Relaxed structures: Fm-3m Ar(100) on Pca21 HfO2(100)

2 cells of Ar(100) on 1 of HfO2(100), with [010] along [010]; the film is strained by −2.7% and −3.1% in the plane and +4.8% along its normal. The learned potential PET-MAD placed the film on the substrate, for up to three pairs of terminations. DFT then relaxed up to 6 Å on each side of the interface, with the rest of the substrate held and the rest of the film rigid, and the same atoms of each slab alone.

The interface (Ar14Hf14O28), relaxed in r2SCAN+rVV10:
56
Lattice="5.0147 0 0 0 5.0371 0 0 0 51.2" pbc="T T F"
O 0.015 3.817 6.709
O 2.463 1.127 6.895
Hf 1.203 2.534 7.644
Hf 3.792 4.989 7.825
O 2.72 3.434 8.512
O 0.083 1.286 8.76
O 0.11 3.794 9.299
O 2.738 0.844 9.638
Hf 3.818 2.518 10.234
Hf 1.179 5.009 10.559
O 2.18 3.27 11.13
O 4.831 1.26 11.551
O 4.823 3.772 11.858
O 2.146 0.694 12.346
Hf 1.165 2.522 12.864
Hf 3.849 0.003 13.205
O 2.869 3.213 13.723
O 0.203 1.261 14.26
O 0.203 3.779 14.42
O 2.869 0.694 14.957
Hf 3.849 2.522 15.475
Hf 1.165 0.003 15.816
O 2.146 3.213 16.334
O 4.812 1.261 16.872
O 4.812 3.779 17.031
O 2.146 0.694 17.568
Hf 1.165 2.522 18.086
Hf 3.849 0.003 18.427
O 2.869 3.213 18.946
O 0.2 1.251 19.436
O 0.183 3.779 19.74
O 2.845 0.741 20.165
Hf 3.836 2.492 20.733
Hf 1.2 0 21.06
O 2.255 3.337 21.638
O 4.9 1.268 21.994
O 4.926 3.803 22.532
O 2.298 0.906 22.778
Hf 1.228 2.468 23.461
Hf 3.82 0.023 23.653
O 2.562 3.631 24.38
O 0.002 1.297 24.581
Ar 2.675 1.104 27.067
Ar 0.179 3.644 27.096
Ar 0.279 1.036 29.945
Ar 2.783 3.554 29.941
Ar 1.845 0.04 33.145
Ar 4.353 2.558 33.145
Ar 4.353 0.04 35.857
Ar 1.845 2.558 35.857
Ar 1.845 0.04 38.568
Ar 4.353 2.558 38.568
Ar 4.343 0.033 41.455
Ar 1.835 2.552 41.455
Ar 1.825 0.014 44.253
Ar 4.333 2.532 44.253

The strained slab of Fm-3m Ar(100) alone (Ar14), relaxed in r2SCAN+rVV10:
14
Lattice="5.0147 0 0 0 5.0371 0 0 0 30.24" pbc="T T F"
Ar 2.882 1.036 6.505
Ar 0.383 3.552 6.603
Ar 0.436 1.104 9.432
Ar 2.941 3.617 9.434
Ar 4.282 2.449 12.627
Ar 1.775 4.967 12.627
Ar 1.775 2.449 15.338
Ar 4.282 4.967 15.338
Ar 4.282 2.449 18.05
Ar 1.775 4.967 18.05
Ar 1.765 2.442 20.937
Ar 4.272 4.961 20.937
Ar 4.263 2.423 23.735
Ar 1.755 4.941 23.735
